Relaxed surfaces of FeCo6Zn3 (P21/m)

Miller indices refer to the conventional cell with roughly a = 7.0 Å, b = 4.0 Å, c = 8.5 Å, beta = 106.2°. A slab's termination, or an adsorbate's site, needn't be the most stable one. Unless it was free, the lattice is the bulk crystal's, which may come from another functional.

A (100) slab with H added as an adsorbate (Co48Fe8HZn24, net moment 0.3 μB), relaxed in RPBE with the first 56 atoms held:
81
Lattice="8.188 0 0 0 8.6962 0 0 0 27.0796" pbc="T T F"
Co 3.071 4.211 5.563
Co 7.165 4.211 5.563
Zn 1.024 6.276 5.826
Zn 5.118 6.276 5.826
Zn 3.071 8.179 6.547
Zn 7.165 8.179 6.547
Co 1.024 3.962 6.67
Co 5.118 3.962 6.67
Zn 1.024 1.465 7.048
Zn 5.118 1.465 7.048
Co 3.071 5.736 7.249
Co 7.165 5.736 7.249
Co 3.071 3.253 7.827
Co 7.165 3.253 7.827
Co 1.024 7.755 7.917
Co 5.118 7.755 7.917
Co 3.071 0.967 8.584
Co 7.165 0.967 8.584
Fe 1.024 5.379 8.601
Fe 5.118 5.379 8.601
Co 1.024 2.909 9.149
Co 5.118 2.909 9.149
Fe 3.071 7.27 9.241
Fe 7.165 7.27 9.241
Co 3.071 4.854 9.775
Co 7.165 4.854 9.775
Co 1.024 0.55 9.9
Co 5.118 0.55 9.9
Co 1.024 6.864 10.506
Co 5.118 6.864 10.506
Zn 3.071 2.468 10.575
Zn 7.165 2.468 10.575
Co 3.071 0.038 11.17
Co 7.165 0.038 11.17
Zn 1.024 4.389 11.248
Zn 5.118 4.389 11.248
Co 1.024 1.915 11.9
Co 5.118 1.915 11.9
Zn 3.071 6.292 11.923
Zn 7.165 6.292 11.923
Co 3.071 3.903 12.677
Co 7.165 3.903 12.677
Zn 1.024 8.222 12.654
Zn 5.118 8.222 12.654
Zn 3.071 1.429 13.329
Zn 7.165 1.429 13.329
Co 1.024 5.78 13.407
Co 5.118 5.78 13.407
Zn 1.024 3.35 14.001
Zn 5.118 3.35 14.001
Co 3.071 7.65 14.071
Co 7.165 7.65 14.071
Co 3.071 5.268 14.677
Co 7.165 5.268 14.677
Co 1.024 0.964 14.802
Co 5.118 0.964 14.802
Fe 1.023 7.243 15.333
Fe 5.119 7.246 15.336
Co 3.068 2.9 15.438
Co 7.162 2.912 15.426
Fe 7.164 0.441 15.968
Fe 3.073 0.454 15.996
Co 1.024 4.85 15.995
Co 5.117 4.852 15.996
Co 3.07 6.757 16.65
Co 1.015 2.546 16.723
Co 5.113 2.554 16.73
Co 7.162 6.767 16.662
Co 1.011 0.079 17.319
Co 5.123 0.094 17.339
Zn 3.075 4.361 17.517
Zn 7.165 4.354 17.526
Co 7.164 1.854 17.903
Co 3.085 1.893 17.978
Zn 1.019 6.334 18.026
Zn 5.124 6.343 18.028
Zn 3.07 8.215 18.7
Zn 7.181 8.252 18.757
Co 1.008 1.628 19.021
Co 5.158 1.649 19.025
H 2.583 2.291 19.477

A (100) slab with H added as an adsorbate (Co48Fe8HZn24, net moment 0.3 μB), relaxed in RPBE with the first 56 atoms held:
81
Lattice="8.188 0 0 0 8.6962 0 0 0 27.0796" pbc="T T F"
Co 3.071 4.211 5.563
Co 7.165 4.211 5.563
Zn 1.024 6.276 5.826
Zn 5.118 6.276 5.826
Zn 3.071 8.179 6.547
Zn 7.165 8.179 6.547
Co 1.024 3.962 6.67
Co 5.118 3.962 6.67
Zn 1.024 1.465 7.048
Zn 5.118 1.465 7.048
Co 3.071 5.736 7.249
Co 7.165 5.736 7.249
Co 3.071 3.253 7.827
Co 7.165 3.253 7.827
Co 1.024 7.755 7.917
Co 5.118 7.755 7.917
Co 3.071 0.967 8.584
Co 7.165 0.967 8.584
Fe 1.024 5.379 8.601
Fe 5.118 5.379 8.601
Co 1.024 2.909 9.149
Co 5.118 2.909 9.149
Fe 3.071 7.27 9.241
Fe 7.165 7.27 9.241
Co 3.071 4.854 9.775
Co 7.165 4.854 9.775
Co 1.024 0.55 9.9
Co 5.118 0.55 9.9
Co 1.024 6.864 10.506
Co 5.118 6.864 10.506
Zn 3.071 2.468 10.575
Zn 7.165 2.468 10.575
Co 3.071 0.038 11.17
Co 7.165 0.038 11.17
Zn 1.024 4.389 11.248
Zn 5.118 4.389 11.248
Co 1.024 1.915 11.9
Co 5.118 1.915 11.9
Zn 3.071 6.292 11.923
Zn 7.165 6.292 11.923
Co 3.071 3.903 12.677
Co 7.165 3.903 12.677
Zn 1.024 8.222 12.654
Zn 5.118 8.222 12.654
Zn 3.071 1.429 13.329
Zn 7.165 1.429 13.329
Co 1.024 5.78 13.407
Co 5.118 5.78 13.407
Zn 1.024 3.35 14.001
Zn 5.118 3.35 14.001
Co 3.071 7.65 14.071
Co 7.165 7.65 14.071
Co 3.071 5.268 14.677
Co 7.165 5.268 14.677
Co 1.024 0.964 14.802
Co 5.118 0.964 14.802
Fe 1.02 7.247 15.337
Fe 5.121 7.247 15.337
Co 3.071 2.894 15.436
Co 7.165 2.915 15.423
Fe 3.071 0.443 15.982
Fe 7.165 0.448 15.975
Co 1.022 4.855 15.997
Co 5.119 4.855 15.997
Co 3.071 6.751 16.647
Co 1.014 2.556 16.724
Co 5.127 2.556 16.724
Co 7.165 6.77 16.665
Co 1.013 0.099 17.339
Co 5.128 0.099 17.339
Zn 3.071 4.354 17.517
Zn 7.165 4.352 17.531
Co 3.071 1.884 17.94
Co 7.165 1.852 17.927
Zn 1.018 6.344 18.029
Zn 5.123 6.344 18.029
Zn 3.071 8.205 18.684
Zn 7.165 8.25 18.764
Co 1.023 1.685 19.017
Co 5.118 1.685 19.017
H 3.071 2.133 19.511

A (100) slab with OH added as an adsorbate (Co48Fe8HOZn24, net moment 0.4 μB), relaxed in RPBE with the first 56 atoms held:
82
Lattice="8.188 0 0 0 8.6962 0 0 0 27.0796" pbc="T T F"
Co 3.071 4.211 5.563
Co 7.165 4.211 5.563
Zn 1.024 6.276 5.826
Zn 5.118 6.276 5.826
Zn 3.071 8.179 6.547
Zn 7.165 8.179 6.547
Co 1.024 3.962 6.67
Co 5.118 3.962 6.67
Zn 1.024 1.465 7.048
Zn 5.118 1.465 7.048
Co 3.071 5.736 7.249
Co 7.165 5.736 7.249
Co 3.071 3.253 7.827
Co 7.165 3.253 7.827
Co 1.024 7.755 7.917
Co 5.118 7.755 7.917
Co 3.071 0.967 8.584
Co 7.165 0.967 8.584
Fe 1.024 5.379 8.601
Fe 5.118 5.379 8.601
Co 1.024 2.909 9.149
Co 5.118 2.909 9.149
Fe 3.071 7.27 9.241
Fe 7.165 7.27 9.241
Co 3.071 4.854 9.775
Co 7.165 4.854 9.775
Co 1.024 0.55 9.9
Co 5.118 0.55 9.9
Co 1.024 6.864 10.506
Co 5.118 6.864 10.506
Zn 3.071 2.468 10.575
Zn 7.165 2.468 10.575
Co 3.071 0.038 11.17
Co 7.165 0.038 11.17
Zn 1.024 4.389 11.248
Zn 5.118 4.389 11.248
Co 1.024 1.915 11.9
Co 5.118 1.915 11.9
Zn 3.071 6.292 11.923
Zn 7.165 6.292 11.923
Co 3.071 3.903 12.677
Co 7.165 3.903 12.677
Zn 1.024 8.222 12.654
Zn 5.118 8.222 12.654
Zn 3.071 1.429 13.329
Zn 7.165 1.429 13.329
Co 1.024 5.78 13.407
Co 5.118 5.78 13.407
Zn 1.024 3.35 14.001
Zn 5.118 3.35 14.001
Co 3.071 7.65 14.071
Co 7.165 7.65 14.071
Co 3.071 5.268 14.677
Co 7.165 5.268 14.677
Co 1.024 0.964 14.802
Co 5.118 0.964 14.802
Fe 1.022 7.249 15.332
Fe 5.117 7.246 15.329
Co 3.075 2.892 15.439
Co 7.176 2.911 15.434
Fe 7.163 0.439 15.966
Fe 3.07 0.475 16.022
Co 5.126 4.847 15.993
Co 1.011 4.851 15.987
Co 3.069 6.765 16.628
Co 5.124 2.537 16.728
Co 7.164 6.768 16.657
Co 1.052 2.551 16.76
Co 1.018 0.093 17.34
Co 5.124 0.091 17.334
Zn 3.056 4.392 17.447
Zn 7.167 4.355 17.529
Co 7.166 1.855 17.894
Co 3.098 1.922 18.047
Zn 1.009 6.337 18.019
Zn 5.119 6.331 18.016
Zn 3.051 8.162 18.667
Zn 7.147 8.24 18.75
Co 0.953 1.626 19.042
Co 5.258 1.525 19.139
O 3.736 2.315 20.027
H 3.804 3.274 20.177

A (100) slab with OH added as an adsorbate (Co48Fe8HOZn24, net moment 0.2 μB), relaxed in RPBE with the first 56 atoms held:
82
Lattice="8.188 0 0 0 8.6962 0 0 0 27.0796" pbc="T T F"
Co 3.071 4.211 5.563
Co 7.165 4.211 5.563
Zn 1.024 6.276 5.826
Zn 5.118 6.276 5.826
Zn 3.071 8.179 6.547
Zn 7.165 8.179 6.547
Co 1.024 3.962 6.67
Co 5.118 3.962 6.67
Zn 1.024 1.465 7.048
Zn 5.118 1.465 7.048
Co 3.071 5.736 7.249
Co 7.165 5.736 7.249
Co 3.071 3.253 7.827
Co 7.165 3.253 7.827
Co 1.024 7.755 7.917
Co 5.118 7.755 7.917
Co 3.071 0.967 8.584
Co 7.165 0.967 8.584
Fe 1.024 5.379 8.601
Fe 5.118 5.379 8.601
Co 1.024 2.909 9.149
Co 5.118 2.909 9.149
Fe 3.071 7.27 9.241
Fe 7.165 7.27 9.241
Co 3.071 4.854 9.775
Co 7.165 4.854 9.775
Co 1.024 0.55 9.9
Co 5.118 0.55 9.9
Co 1.024 6.864 10.506
Co 5.118 6.864 10.506
Zn 3.071 2.468 10.575
Zn 7.165 2.468 10.575
Co 3.071 0.038 11.17
Co 7.165 0.038 11.17
Zn 1.024 4.389 11.248
Zn 5.118 4.389 11.248
Co 1.024 1.915 11.9
Co 5.118 1.915 11.9
Zn 3.071 6.292 11.923
Zn 7.165 6.292 11.923
Co 3.071 3.903 12.677
Co 7.165 3.903 12.677
Zn 1.024 8.222 12.654
Zn 5.118 8.222 12.654
Zn 3.071 1.429 13.329
Zn 7.165 1.429 13.329
Co 1.024 5.78 13.407
Co 5.118 5.78 13.407
Zn 1.024 3.35 14.001
Zn 5.118 3.35 14.001
Co 3.071 7.65 14.071
Co 7.165 7.65 14.071
Co 3.071 5.268 14.677
Co 7.165 5.268 14.677
Co 1.024 0.964 14.802
Co 5.118 0.964 14.802
Fe 5.118 7.249 15.335
Fe 1.024 7.253 15.342
Co 3.074 2.91 15.428
Co 7.159 2.91 15.43
Fe 3.066 0.443 15.982
Fe 7.171 0.446 15.987
Co 1.023 4.854 15.994
Co 5.117 4.852 15.991
Co 1.021 2.56 16.719
Co 3.074 6.758 16.653
Co 7.163 6.76 16.653
Co 5.117 2.559 16.752
Co 1.029 0.092 17.341
Co 5.12 0.09 17.339
Zn 3.076 4.356 17.511
Zn 7.159 4.36 17.512
Co 3.013 1.846 17.901
Co 7.213 1.857 17.918
Zn 1.025 6.337 18.023
Zn 5.119 6.332 18.028
Zn 3.072 8.215 18.726
Zn 7.172 8.218 18.725
Co 5.102 1.656 18.986
Co 1.002 1.599 19.182
O 0.994 2.094 20.92
H 0.129 2.291 21.315

A (100) slab with OH added as an adsorbate (Co48Fe8HOZn24, net moment 0.5 μB), relaxed in RPBE with the first 56 atoms held:
82
Lattice="8.188 0 0 0 8.6962 0 0 0 27.0796" pbc="T T F"
Co 3.071 4.211 5.563
Co 7.165 4.211 5.563
Zn 1.024 6.276 5.826
Zn 5.118 6.276 5.826
Zn 3.071 8.179 6.547
Zn 7.165 8.179 6.547
Co 1.024 3.962 6.67
Co 5.118 3.962 6.67
Zn 1.024 1.465 7.048
Zn 5.118 1.465 7.048
Co 3.071 5.736 7.249
Co 7.165 5.736 7.249
Co 3.071 3.253 7.827
Co 7.165 3.253 7.827
Co 1.024 7.755 7.917
Co 5.118 7.755 7.917
Co 3.071 0.967 8.584
Co 7.165 0.967 8.584
Fe 1.024 5.379 8.601
Fe 5.118 5.379 8.601
Co 1.024 2.909 9.149
Co 5.118 2.909 9.149
Fe 3.071 7.27 9.241
Fe 7.165 7.27 9.241
Co 3.071 4.854 9.775
Co 7.165 4.854 9.775
Co 1.024 0.55 9.9
Co 5.118 0.55 9.9
Co 1.024 6.864 10.506
Co 5.118 6.864 10.506
Zn 3.071 2.468 10.575
Zn 7.165 2.468 10.575
Co 3.071 0.038 11.17
Co 7.165 0.038 11.17
Zn 1.024 4.389 11.248
Zn 5.118 4.389 11.248
Co 1.024 1.915 11.9
Co 5.118 1.915 11.9
Zn 3.071 6.292 11.923
Zn 7.165 6.292 11.923
Co 3.071 3.903 12.677
Co 7.165 3.903 12.677
Zn 1.024 8.222 12.654
Zn 5.118 8.222 12.654
Zn 3.071 1.429 13.329
Zn 7.165 1.429 13.329
Co 1.024 5.78 13.407
Co 5.118 5.78 13.407
Zn 1.024 3.35 14.001
Zn 5.118 3.35 14.001
Co 3.071 7.65 14.071
Co 7.165 7.65 14.071
Co 3.071 5.268 14.677
Co 7.165 5.268 14.677
Co 1.024 0.964 14.802
Co 5.118 0.964 14.802
Fe 5.116 7.235 15.328
Fe 1.028 7.256 15.348
Co 3.067 2.915 15.433
Co 7.164 2.911 15.428
Fe 3.072 0.44 15.978
Fe 7.169 0.449 15.991
Co 5.119 4.837 15.994
Co 1.019 4.862 15.995
Co 1.005 2.558 16.727
Co 3.075 6.784 16.69
Co 7.17 6.75 16.651
Co 5.124 2.547 16.755
Co 5.112 0.063 17.287
Co 1.048 0.122 17.383
Zn 7.168 4.338 17.536
Zn 3.062 4.367 17.523
Co 3.094 1.866 17.872
Co 7.054 1.837 17.955
Zn 1.023 6.346 18.036
Zn 5.129 6.308 18.014
Zn 7.18 8.196 18.712
Zn 3.05 8.17 18.858
Co 0.98 1.795 18.972
Co 5.026 1.294 19.184
O 4.095 0.199 20.544
H 3.493 0.708 21.114
